Relaxed structures from a DFT study of Ti(NMe2)4 adsorbed on Ru(0001), with a quarter layer of O in hcp hollows (2×2)

They can include metastable forms and reference structures, such as a clean host or a free molecule. Learned potentials proposed many of the starting structures, and made any amorphous part.

A slab (C8H24N4O4Ru64Ti), relaxed in r2SCAN+rVV10 with the first 32 atoms held:
105
Lattice="10.788 0 0 -5.394 9.3427 0 0 0 31" pbc="T T F"
Ru 0 1.557 5
Ru 2.697 1.557 5
Ru 5.394 1.557 5
Ru 8.091 1.557 5
Ru -1.349 3.893 5
Ru 1.349 3.893 5
Ru 4.045 3.893 5
Ru 6.743 3.893 5
Ru -2.697 6.229 5
Ru 0 6.229 5
Ru 2.697 6.229 5
Ru 5.394 6.229 5
Ru -4.045 8.564 5
Ru -1.349 8.564 5
Ru 1.349 8.564 5
Ru 4.045 8.564 5
Ru 1.349 0.779 7.126
Ru 4.045 0.779 7.126
Ru 6.743 0.779 7.126
Ru 9.44 0.779 7.126
Ru 0 3.114 7.126
Ru 2.697 3.114 7.126
Ru 5.394 3.114 7.126
Ru 8.091 3.114 7.126
Ru -1.349 5.45 7.126
Ru 1.349 5.45 7.126
Ru 4.045 5.45 7.126
Ru 6.743 5.45 7.126
Ru -2.697 7.786 7.126
Ru 0 7.786 7.126
Ru 2.697 7.786 7.126
Ru 5.394 7.786 7.126
Ru 8.105 1.522 9.24
Ru 0 1.552 9.217
Ru 5.405 1.559 9.224
Ru 1.325 3.893 9.249
Ru 6.716 3.916 9.236
Ru -2.697 6.219 9.214
Ru 2.699 1.525 9.27
Ru -1.313 3.909 9.254
Ru 4.075 3.915 9.255
Ru -0.007 6.205 9.251
Ru 2.713 6.232 9.251
Ru 5.382 6.208 9.276
Ru -4.024 8.573 9.275
Ru -1.376 8.577 9.267
Ru 1.385 8.569 9.254
Ru 4.021 8.558 9.275
Ru 8.102 3.119 11.231
Ru 3.957 0.728 11.346
Ru 6.821 0.781 11.306
Ru 9.373 0.762 11.332
Ru 2.699 3.116 11.268
Ru 5.433 3.18 11.305
Ru 1.238 5.382 11.296
Ru 6.7 5.396 11.326
Ru 0.001 7.785 11.267
Ru 5.373 7.776 11.295
Ru 1.429 0.727 11.357
Ru -0.005 3.199 11.359
Ru -1.271 5.398 11.358
Ru -2.698 7.874 11.351
Ru 4.175 5.342 11.574
Ru 2.66 7.953 11.586
O 0.013 1.553 12.51
O 5.386 1.554 12.491
O -2.686 6.232 12.506
O 2.541 6.135 12.582
H 0.345 7.289 13.406
H 6.041 7.44 13.389
H 2.444 3.79 13.518
H 3.892 2.725 13.643
N 4.305 4.815 13.728
N 2.184 8.336 13.724
H 0.181 9.062 13.699
H 7.389 1.095 13.994
C 3.435 3.659 13.989
C 0.745 8.163 13.963
H 6.016 3.595 14.056
H 6.314 5.337 14.147
H 9.036 0.456 14.166
H -4.773 9.043 14.181
Ti 3.313 6.624 14.323
C 7.984 0.249 14.362
C 5.592 4.556 14.378
C 5.982 7.96 14.362
H 0.66 5.403 14.47
H -3.888 7.671 14.896
H 0.542 7.945 15.021
H 3.243 3.543 15.065
N 4.792 7.564 15.068
H 7.828 0.185 15.449
H 5.456 4.515 15.469
C 0.98 5.285 15.508
H 1.003 4.206 15.719
N 2.282 5.883 15.742
H 0.211 5.732 16.153
H 4.872 9.281 16.283
C 4.733 8.195 16.373
H 3.771 8.025 16.858
H 5.525 7.813 17.032
C 2.784 5.551 17.059
H 2.746 4.465 17.226
H 3.819 5.868 17.182
H 2.182 6.021 17.851

A slab (C8H24N4O4Ru64Ti), relaxed in r2SCAN+rVV10 with the first 32 atoms held:
105
Lattice="10.788 0 0 -5.394 9.3427 0 0 0 31" pbc="T T F"
Ru 0 1.557 5
Ru 2.697 1.557 5
Ru 5.394 1.557 5
Ru 8.091 1.557 5
Ru -1.349 3.893 5
Ru 1.349 3.893 5
Ru 4.045 3.893 5
Ru 6.743 3.893 5
Ru -2.697 6.229 5
Ru 0 6.229 5
Ru 2.697 6.229 5
Ru 5.394 6.229 5
Ru -4.045 8.564 5
Ru -1.349 8.564 5
Ru 1.349 8.564 5
Ru 4.045 8.564 5
Ru 1.349 0.779 7.126
Ru 4.045 0.779 7.126
Ru 6.743 0.779 7.126
Ru 9.44 0.779 7.126
Ru 0 3.114 7.126
Ru 2.697 3.114 7.126
Ru 5.394 3.114 7.126
Ru 8.091 3.114 7.126
Ru -1.349 5.45 7.126
Ru 1.349 5.45 7.126
Ru 4.045 5.45 7.126
Ru 6.743 5.45 7.126
Ru -2.697 7.786 7.126
Ru 0 7.786 7.126
Ru 2.697 7.786 7.126
Ru 5.394 7.786 7.126
Ru 5.399 1.549 9.199
Ru 0.006 1.559 9.22
Ru -2.69 6.227 9.213
Ru 2.702 6.228 9.21
Ru 2.7 1.555 9.268
Ru 8.096 1.553 9.264
Ru -1.343 3.893 9.294
Ru 1.347 3.891 9.292
Ru 4.05 3.903 9.262
Ru 6.743 3.905 9.262
Ru 0.001 6.198 9.272
Ru 5.401 6.206 9.262
Ru -4.017 8.576 9.264
Ru -1.367 8.568 9.253
Ru 1.372 8.564 9.253
Ru 4.024 8.577 9.26
Ru 1.431 0.726 11.341
Ru 4 0.733 11.327
Ru 6.799 0.729 11.324
Ru 9.366 0.726 11.336
Ru 5.4 3.191 11.287
Ru 4.123 5.427 11.333
Ru 6.667 5.426 11.344
Ru 0.002 7.787 11.262
Ru 5.397 7.793 11.263
Ru -2.694 7.893 11.344
Ru 2.69 7.894 11.339
Ru 2.763 3.1 11.425
Ru 8.037 3.083 11.419
Ru 0.002 3.207 11.365
Ru -1.266 5.414 11.361
Ru 1.267 5.413 11.354
O 0.005 1.556 12.464
O -2.708 6.271 12.476
O 2.695 6.272 12.467
O 5.406 1.599 12.597
N 7.697 2.894 13.627
N 3.179 2.954 13.634
H 3.205 0.818 13.749
H 7.695 0.759 13.742
H 4.569 6.005 13.804
H 1.605 1.556 13.969
H -1.25 3.884 14.018
H 9.265 1.512 14.054
Ti 5.445 2.99 14.084
H -2.685 4.923 14.116
H 2.743 4.983 14.113
C 8.185 1.624 14.194
C 2.675 1.676 14.171
H 0.354 9.305 14.223
H 1.374 3.88 14.273
C 8.481 3.927 14.322
C 2.46 3.98 14.408
H 6.012 6.641 14.6
C 5.136 5.986 14.732
N 5.543 4.641 15.085
C 5.481 0.21 15.249
H 2.805 1.649 15.259
H 7.98 1.601 15.273
N 5.34 1.64 15.44
H 8.459 3.752 15.404
H 2.675 3.855 15.479
H 4.505 6.423 15.52
H -0.855 9.037 15.487
H 0.859 9.142 15.915
H 7.059 5.428 16.32
C 6.239 4.698 16.36
H 6.663 3.735 16.638
C 4.884 1.905 16.793
H 4.559 2.936 16.916
H 4.033 1.255 17.04
H 5.556 5.019 17.16
H 5.671 1.694 17.532

A slab (C8H24N4O4Ru64Ti), relaxed in r2SCAN+rVV10 with the first 32 atoms held:
105
Lattice="10.788 0 0 -5.394 9.3427 0 0 0 31" pbc="T T F"
Ru 0 1.557 5
Ru 2.697 1.557 5
Ru 5.394 1.557 5
Ru 8.091 1.557 5
Ru -1.349 3.893 5
Ru 1.349 3.893 5
Ru 4.045 3.893 5
Ru 6.743 3.893 5
Ru -2.697 6.229 5
Ru 0 6.229 5
Ru 2.697 6.229 5
Ru 5.394 6.229 5
Ru -4.045 8.564 5
Ru -1.349 8.564 5
Ru 1.349 8.564 5
Ru 4.045 8.564 5
Ru 1.349 0.779 7.126
Ru 4.045 0.779 7.126
Ru 6.743 0.779 7.126
Ru 9.44 0.779 7.126
Ru 0 3.114 7.126
Ru 2.697 3.114 7.126
Ru 5.394 3.114 7.126
Ru 8.091 3.114 7.126
Ru -1.349 5.45 7.126
Ru 1.349 5.45 7.126
Ru 4.045 5.45 7.126
Ru 6.743 5.45 7.126
Ru -2.697 7.786 7.126
Ru 0 7.786 7.126
Ru 2.697 7.786 7.126
Ru 5.394 7.786 7.126
Ru 0.007 1.553 9.215
Ru 5.402 1.555 9.213
Ru -2.692 6.224 9.213
Ru 2.705 6.224 9.214
Ru 2.7 1.528 9.276
Ru 8.098 1.527 9.274
Ru -1.318 3.901 9.276
Ru 1.322 3.906 9.271
Ru 4.075 3.905 9.274
Ru 6.716 3.908 9.269
Ru 0.005 6.198 9.27
Ru 5.399 6.197 9.272
Ru -4.016 8.577 9.271
Ru -1.373 8.579 9.266
Ru 1.378 8.575 9.27
Ru 4.021 8.581 9.273
Ru 2.699 3.115 11.289
Ru 8.087 3.12 11.291
Ru 5.392 3.203 11.35
Ru 0 7.786 11.262
Ru 5.394 7.784 11.288
Ru 1.43 0.731 11.362
Ru 3.973 0.726 11.353
Ru 6.826 0.72 11.355
Ru 9.366 0.739 11.361
Ru 0.003 3.198 11.361
Ru -1.258 5.409 11.357
Ru 1.266 5.412 11.354
Ru 4.131 5.402 11.357
Ru 6.669 5.404 11.35
Ru -2.685 7.877 11.352
Ru 2.688 7.872 11.356
O 0.008 1.552 12.512
O 5.403 1.551 12.491
O -2.687 6.23 12.492
O 2.699 6.22 12.494
H 5.108 7.794 13.243
H 2.886 2.858 13.319
H 8.177 3.442 13.279
H 6.848 2.443 13.997
H 6.643 7.141 13.971
H 2.573 4.47 14.074
C 5.64 7.479 14.219
C 7.647 3.134 14.255
C 2.844 3.441 14.302
H 4.491 1.317 14.593
H 2.982 7.351 14.59
H -1.878 5.447 14.674
H 8.444 2.603 14.796
H 2.026 2.948 14.847
H 5.682 8.435 14.762
N 7.175 4.284 14.94
N 4.884 6.487 14.885
N 4.095 3.354 14.975
C 4.422 2.015 15.434
C 3.618 6.979 15.402
Ti 5.356 4.71 15.458
C -2.536 5.095 15.478
H 5.392 2.01 15.946
H 3.072 6.177 15.91
H -2.93 5.978 15.987
H 3.669 1.642 16.141
H 3.775 7.791 16.126
H -1.931 4.528 16.2
H 6.132 6.841 17.283
N 5.313 4.907 17.369
H 4.387 3.084 17.848
C 5.845 6.086 18.018
C 4.817 3.957 18.337
H 6.729 5.854 18.63
H 5.097 6.539 18.686
H 5.614 3.609 19.012
H 4.035 4.405 18.967

The free adsorbate (C8H24N4Ti), relaxed in r2SCAN+rVV10:
37
C8H24N4Ti
Ti 0.006 0 0.009
C -1.569 0.605 -2.515
N -1.058 1.001 -1.225
C -1.35 2.385 -0.918
H -2.663 0.717 -2.566
H -1.145 1.218 -3.325
H -1.324 -0.438 -2.718
H -0.928 3.068 -1.671
H -0.933 2.66 0.055
H -2.434 2.57 -0.882
C -0.56 -1.504 2.382
N -1.097 -0.505 1.484
C -2.443 -0.118 1.826
H -1.177 -2.415 2.397
H 0.451 -1.793 2.078
H -0.502 -1.131 3.416
H -2.814 0.628 1.122
H -2.495 0.308 2.839
H -3.131 -0.978 1.803
C 2.016 -1.83 -1.343
N 0.677 -1.559 -0.879
C -0.212 -2.683 -1.077
H 2.663 -0.97 -1.17
H 2.031 -2.058 -2.42
H 2.458 -2.695 -0.825
H -1.211 -2.457 -0.694
H -0.312 -2.937 -2.143
H 0.15 -3.585 -0.561
C 1.896 1.34 1.991
N 1.461 1.067 0.643
C 2.218 1.806 -0.343
H 1.298 0.775 2.707
H 2.952 1.069 2.137
H 1.801 2.408 2.239
H 1.843 1.603 -1.351
H 2.153 2.893 -0.177
H 3.284 1.536 -0.324

A slab (C8H24N4O4Ru64Ti), relaxed in rev-vdW-DF2 with the first 32 atoms held:
105
Lattice="10.8452 0 0 -5.4226 9.3922 0 0 0 31.1643" pbc="T T F"
Ru 0 1.565 5.027
Ru 2.711 1.565 5.027
Ru 5.423 1.565 5.027
Ru 8.134 1.565 5.027
Ru -1.356 3.914 5.027
Ru 1.356 3.914 5.027
Ru 4.066 3.914 5.027
Ru 6.779 3.914 5.027
Ru -2.711 6.262 5.027
Ru 0 6.262 5.027
Ru 2.711 6.262 5.027
Ru 5.423 6.262 5.027
Ru -4.066 8.609 5.027
Ru -1.356 8.609 5.027
Ru 1.356 8.609 5.027
Ru 4.066 8.609 5.027
Ru 1.356 0.783 7.164
Ru 4.066 0.783 7.164
Ru 6.779 0.783 7.164
Ru 9.49 0.783 7.164
Ru 0 3.131 7.164
Ru 2.711 3.131 7.164
Ru 5.423 3.131 7.164
Ru 8.134 3.131 7.164
Ru -1.356 5.479 7.164
Ru 1.356 5.479 7.164
Ru 4.066 5.479 7.164
Ru 6.779 5.479 7.164
Ru -2.711 7.827 7.164
Ru 0 7.827 7.164
Ru 2.711 7.827 7.164
Ru 5.423 7.827 7.164
Ru 2.713 1.535 9.318
Ru 8.147 1.533 9.287
Ru 0 1.561 9.266
Ru 5.432 1.566 9.271
Ru -1.322 3.929 9.302
Ru 1.334 3.915 9.298
Ru 4.093 3.936 9.305
Ru 6.754 3.935 9.283
Ru -0.006 6.24 9.3
Ru 5.409 6.243 9.323
Ru -2.71 6.253 9.264
Ru 2.727 6.266 9.302
Ru -4.05 8.617 9.324
Ru -1.382 8.622 9.314
Ru 1.39 8.613 9.304
Ru 4.043 8.602 9.322
Ru 2.711 3.132 11.329
Ru 8.144 3.136 11.294
Ru -0.001 7.826 11.328
Ru 1.433 0.73 11.418
Ru 3.98 0.734 11.405
Ru 6.854 0.786 11.363
Ru 9.424 0.767 11.391
Ru -0.005 3.214 11.419
Ru 5.461 3.194 11.364
Ru -1.278 5.428 11.418
Ru 1.251 5.415 11.361
Ru 6.736 5.428 11.386
Ru 5.395 7.814 11.354
Ru -2.715 7.913 11.411
Ru 4.2 5.373 11.643
Ru 2.675 7.995 11.654
O 0.013 1.56 12.577
O 5.415 1.562 12.557
O -2.7 6.265 12.572
O 2.56 6.171 12.656
H 0.347 7.351 13.5
H 6.115 7.539 13.534
H 2.485 3.791 13.6
H 3.957 2.743 13.748
N 4.338 4.849 13.812
N 2.204 8.389 13.807
H 0.197 9.136 13.797
H 7.455 1.114 14.056
H 6.072 3.641 14.135
C 3.481 3.681 14.083
C 0.761 8.226 14.058
H 9.107 0.458 14.239
H 6.356 5.398 14.215
C 8.046 0.259 14.434
Ti 3.336 6.668 14.41
H -4.737 9.1 14.414
C 5.638 4.606 14.456
H 0.676 5.423 14.493
C 6.04 8.002 14.54
H -3.911 7.661 15.101
H 0.566 8.012 15.128
H 3.287 3.574 15.168
N 4.811 7.608 15.19
H 7.882 0.207 15.53
C 0.972 5.309 15.546
H 5.507 4.569 15.557
H 0.982 4.224 15.768
N 2.276 5.903 15.811
H 0.185 5.769 16.175
H 4.872 9.309 16.445
C 4.71 8.215 16.509
H 3.721 8.054 16.958
C 2.738 5.582 17.15
H 5.477 7.806 17.196
H 2.683 4.49 17.329
H 3.78 5.891 17.302
H 2.112 6.069 17.925

A slab (C8H24N4O4Ru64Ti), relaxed in vdW-DF2 with the first 32 atoms held:
105
Lattice="11.1785 0 0 -5.5893 9.6809 0 0 0 32.1222" pbc="T T F"
Ru 0 1.613 5.181
Ru 2.795 1.613 5.181
Ru 5.589 1.613 5.181
Ru 8.384 1.613 5.181
Ru -1.398 4.034 5.181
Ru 1.398 4.034 5.181
Ru 4.191 4.034 5.181
Ru 6.987 4.034 5.181
Ru -2.795 6.455 5.181
Ru 0 6.455 5.181
Ru 2.795 6.455 5.181
Ru 5.589 6.455 5.181
Ru -4.191 8.874 5.181
Ru -1.398 8.874 5.181
Ru 1.398 8.874 5.181
Ru 4.191 8.874 5.181
Ru 1.398 0.807 7.384
Ru 4.191 0.807 7.384
Ru 6.987 0.807 7.384
Ru 9.782 0.807 7.384
Ru 0 3.227 7.384
Ru 2.795 3.227 7.384
Ru 5.589 3.227 7.384
Ru 8.384 3.227 7.384
Ru -1.398 5.647 7.384
Ru 1.398 5.647 7.384
Ru 4.191 5.647 7.384
Ru 6.987 5.647 7.384
Ru -2.795 8.068 7.384
Ru 0 8.068 7.384
Ru 2.795 8.068 7.384
Ru 5.589 8.068 7.384
Ru 0 1.61 9.545
Ru -2.793 6.445 9.543
Ru 2.792 1.573 9.604
Ru 5.599 1.615 9.551
Ru 8.397 1.573 9.576
Ru 1.372 4.041 9.586
Ru -1.356 4.055 9.591
Ru 4.223 4.06 9.589
Ru 6.953 4.061 9.571
Ru -0.003 6.428 9.588
Ru 5.567 6.43 9.605
Ru 2.81 6.458 9.577
Ru -4.176 8.881 9.614
Ru -1.433 8.888 9.6
Ru 1.436 8.879 9.589
Ru 4.159 8.865 9.602
Ru 8.4 3.237 11.63
Ru 7.073 0.803 11.716
Ru 9.699 0.781 11.742
Ru 2.792 3.229 11.653
Ru 5.627 3.302 11.714
Ru 1.309 5.594 11.734
Ru 6.926 5.587 11.736
Ru 5.533 8.038 11.69
Ru -0.001 8.064 11.652
Ru 1.486 0.742 11.775
Ru 4.089 0.748 11.761
Ru 0.006 3.338 11.776
Ru -1.29 5.594 11.776
Ru -2.805 8.168 11.77
Ru 4.357 5.507 12.098
Ru 2.745 8.283 12.115
O 0.008 1.613 12.909
O 5.58 1.609 12.894
O -2.786 6.451 12.906
O 2.656 6.372 13.11
H 0.402 7.761 14.232
H 6.233 7.779 14.201
H 4.186 2.878 14.343
H 2.695 3.854 14.276
N 4.506 5.005 14.357
N 2.341 8.675 14.369
H 0.368 9.529 14.421
H 7.912 1.13 14.551
H 9.513 0.387 14.713
C 3.7 3.79 14.701
H 6.29 3.851 14.65
H 6.538 5.601 14.67
C 0.886 8.614 14.717
C 8.457 0.263 14.943
H 0.649 5.668 14.897
Ti 3.379 6.822 14.937
C 5.854 4.809 14.96
C 6.134 8.162 15.219
H -4.977 9.258 15.173
H 3.596 3.701 15.79
N 4.863 7.732 15.816
H -4.184 7.791 15.796
H 0.765 8.491 15.803
C 0.899 5.487 15.941
H 8.327 0.262 16.035
H 0.874 4.401 16.106
H 5.772 4.801 16.058
N 2.229 6.034 16.281
H 0.117 5.942 16.565
C 4.729 8.282 17.178
H 4.918 9.364 17.176
H 3.728 8.122 17.578
C 2.615 5.659 17.651
H 2.5 4.576 17.798
H 3.654 5.914 17.853
H 5.456 7.819 17.862
H 1.98 6.162 18.395
